Relaxed surfaces of Al5Pd5Zn (P3m1)

Miller indices refer to the conventional cell with roughly a = 4.3 Å, c = 10.4 Å. A slab's termination, or an adsorbate's site, needn't be the most stable one. Unless it was free, the lattice is the bulk crystal's, which may come from another functional.

A (01-13) slab (25 Al, 25 Pd and 5 Zn atoms), relaxed in r2SCAN with the first 19 atoms held:
55
Lattice="4.2663 0 0 -2.1332 15.2283 0 0 0 26.3819" pbc="T T F"
Pd 2.133 14.706 11.003
Al 2.133 0.959 11.226
Pd 0 2.392 11.501
Al 2.133 3.952 11.641
Al 2.133 6.803 12.207
Pd 0 8.349 12.363
Al 2.133 9.82 12.597
Pd 0 11.277 12.847
Zn 2.133 12.859 12.964
Pd 0 14.362 13.164
Al 0 0.568 13.437
Pd 2.133 2.167 13.537
Al 0 3.648 13.76
Pd 2.133 5.082 14.035
Al 0 6.642 14.175
Al 0 9.493 14.741
Pd 2.133 11.038 14.896
Al 0 12.509 15.131
Pd 2.133 13.966 15.381
Pd 0 3.165 7.489
Al 2.133 4.665 7.451
Al 2.133 1.849 7.614
Zn 2.133 7.537 7.735
Pd 0 6.012 7.863
Pd 0 8.965 8.254
Al 2.133 10.413 8.285
Pd 0 11.936 8.589
Al 2.133 13.412 8.628
Pd 0 14.9 8.95
Al 0 1.195 9.11
Al 0 4.21 9.732
Pd 2.133 5.718 9.877
Al 0 7.163 10.085
Pd 2.133 8.618 10.327
Zn 0 10.169 10.473
Pd 2.133 11.647 10.674
Al 0 13.106 10.865
Zn 2.133 0.31 15.5
Pd 0 1.838 15.659
Al 2.133 3.256 15.971
Pd 0 4.812 16.05
Al 2.133 6.306 16.286
Pd 0 7.718 16.52
Al 2.133 9.234 16.653
Al 2.133 12.238 17.275
Pd 0 13.742 17.435
Al 0 0.045 17.709
Pd 2.133 1.496 17.777
Pd 2.133 4.541 18.133
Zn 0 2.982 18.187
Pd 2.133 7.412 18.538
Al 0 5.917 18.571
Al 0 11.594 18.768
Pd 2.133 10.268 18.899
Al 0 8.793 18.966

A (11-20) slab (25 Al, 25 Pd and 5 Zn atoms), relaxed in r2SCAN:
55
Lattice="7.3895 0 0 0 10.4423 0 0 0 22.8126" pbc="T T F"
Zn 4.896 4.406 6.952
Al 2.498 6.033 7.033
Al 0.062 7.789 7.126
Al 7.329 2.667 7.157
Pd 2.389 3.402 7.207
Pd 0.014 5.229 7.178
Pd 4.991 7.056 7.209
Pd 2.493 8.655 7.235
Al 2.535 0.78 7.287
Pd 4.901 1.762 7.263
Al 4.858 9.659 7.281
Al 6.172 6.055 9.23
Al 1.243 9.642 9.232
Al 6.147 0.789 9.256
Pd 1.188 1.711 9.3
Al 3.668 2.587 9.268
Pd 6.137 3.43 9.342
Zn 1.222 4.38 9.28
Pd 3.704 5.244 9.264
Al 3.715 7.881 9.264
Pd 6.195 8.709 9.3
Pd 1.251 7.024 9.365
Al 2.44 0.753 11.406
Pd 4.901 1.732 11.406
Al 7.369 2.54 11.406
Pd 2.443 3.38 11.406
Zn 4.887 4.393 11.406
Pd 7.365 5.26 11.406
Al 2.49 6.015 11.406
Pd 4.942 7.049 11.406
Al 0.015 7.947 11.406
Pd 2.498 8.689 11.406
Al 4.945 9.679 11.406
Pd 1.251 7.024 13.448
Pd 1.188 1.711 13.513
Al 3.668 2.587 13.544
Pd 6.137 3.43 13.47
Zn 1.222 4.38 13.533
Pd 3.704 5.244 13.549
Al 3.715 7.881 13.549
Pd 6.195 8.709 13.513
Al 6.147 0.789 13.557
Al 6.172 6.055 13.582
Al 1.243 9.642 13.581
Al 2.535 0.78 15.525
Pd 4.901 1.762 15.549
Al 4.858 9.659 15.532
Pd 2.389 3.402 15.606
Pd 0.014 5.229 15.635
Pd 4.991 7.056 15.604
Pd 2.493 8.655 15.578
Al 7.329 2.667 15.656
Al 0.062 7.789 15.687
Al 2.498 6.033 15.78
Zn 4.896 4.406 15.86

A (0001) slab (5 Al, 5 Pd and 1 Zn atoms), relaxed in r2SCAN with the first 3 atoms held:
11
Lattice="4.2663 0 0 -2.1332 3.6947 0 0 0 23.8369" pbc="T T F"
Pd 0 2.463 10.585
Al 2.133 1.232 11.553
Al 0 2.463 13.096
Pd 0 0 7.422
Al 0 2.463 7.941
Pd 2.133 1.232 8.915
Al 0 0 9.873
Pd 2.133 1.232 14.009
Al 0 0 15.026
Pd 0 2.463 15.632
Zn 2.133 1.232 16.581

A (01-14) slab (25 Al, 25 Pd and 5 Zn atoms), relaxed in r2SCAN with the first 11 atoms held:
55
Lattice="4.2663 0 0 0 18.0959 0 0 0 22.9821" pbc="T T F"
Pd 0 12.124 11.404
Al 2.133 13.622 11.418
Al 2.133 16.644 11.409
Pd 0 3.002 11.508
Al 2.133 4.492 11.534
Zn 2.133 7.552 11.472
Pd 0 9.069 11.46
Al 2.133 10.528 11.529
Pd 0 15.08 11.489
Al 2.133 1.451 11.57
Pd 0 5.969 11.578
Zn 2.133 1.551 7.04
Al 2.133 7.463 7.095
Al 2.133 4.451 7.178
Al 2.133 16.731 7.169
Pd 0 5.983 7.262
Pd 0 8.93 7.286
Al 2.133 10.422 7.258
Pd 0 0.059 7.376
Pd 0 3.016 7.363
Pd 0 15.282 7.377
Al 2.133 13.934 7.593
Al 0 10.595 9.2
Pd 2.133 12.081 9.281
Al 0 13.63 9.287
Pd 2.133 0.039 9.402
Al 0 1.496 9.431
Zn 0 4.53 9.39
Pd 2.133 6.009 9.37
Al 0 7.489 9.356
Pd 2.133 9.05 9.408
Pd 2.133 2.978 9.464
Al 0 16.627 9.469
Al 0 1.47 13.513
Pd 2.133 15.107 13.517
Al 0 16.621 13.542
Pd 2.133 9.043 13.579
Zn 0 10.589 13.595
Pd 2.133 12.124 13.559
Al 0 13.558 13.65
Pd 2.133 18.049 13.584
Al 0 4.464 13.701
Pd 2.133 6.002 13.719
Al 0 7.51 13.736
Al 2.133 4.148 15.384
Pd 0 2.801 15.612
Pd 0 15.133 15.615
Pd 0 18.018 15.627
Al 2.133 7.667 15.726
Pd 0 9.125 15.687
Pd 0 12.09 15.696
Al 2.133 1.374 15.844
Al 2.133 10.632 15.826
Zn 2.133 13.61 15.891
Al 2.133 16.54 15.868

A (01-12) slab (20 Al, 20 Pd and 4 Zn atoms), relaxed in r2SCAN with the first 18 atoms held:
44
Lattice="4.2663 0 0 0 12.7925 0 0 0 25.85" pbc="T T F"
Al 2.133 1.34 10.737
Al 0 7.778 10.708
Pd 2.133 9.325 11.122
Pd 0 2.824 11.196
Al 0 10.733 11.634
Al 2.133 4.22 11.717
Pd 2.133 12.083 12.187
Pd 0 5.598 12.25
Al 0 0.792 12.634
Zn 2.133 7.126 12.678
Pd 0 8.56 13.172
Al 2.133 9.912 13.724
Al 0 3.475 13.753
Pd 0 11.459 14.138
Pd 2.133 4.959 14.212
Al 2.133 0.075 14.65
Al 0 6.354 14.733
Pd 0 1.425 15.203
Pd 0 4.436 7.347
Al 2.133 5.71 7.686
Al 0 12.258 8.208
Pd 2.133 0.771 8.322
Pd 0 7.178 8.263
Al 2.133 8.563 8.54
Al 0 2.23 8.565
Pd 2.133 3.503 9.189
Pd 0 9.939 9.17
Al 2.133 11.385 9.615
Zn 0 4.993 9.733
Pd 2.133 6.405 10.237
Pd 2.133 7.785 15.239
Al 2.133 2.876 15.585
Zn 0 9.258 15.663
Pd 2.133 10.729 16.105
Al 2.133 5.658 16.751
Al 0 12.082 16.877
Pd 2.133 0.725 17.138
Pd 0 7.077 17.203
Al 0 1.998 17.819
Al 2.133 8.479 17.818
Pd 2.133 3.438 18.013
Al 0 4.75 18.119
Pd 0 9.868 18.097
Zn 2.133 11.317 18.6
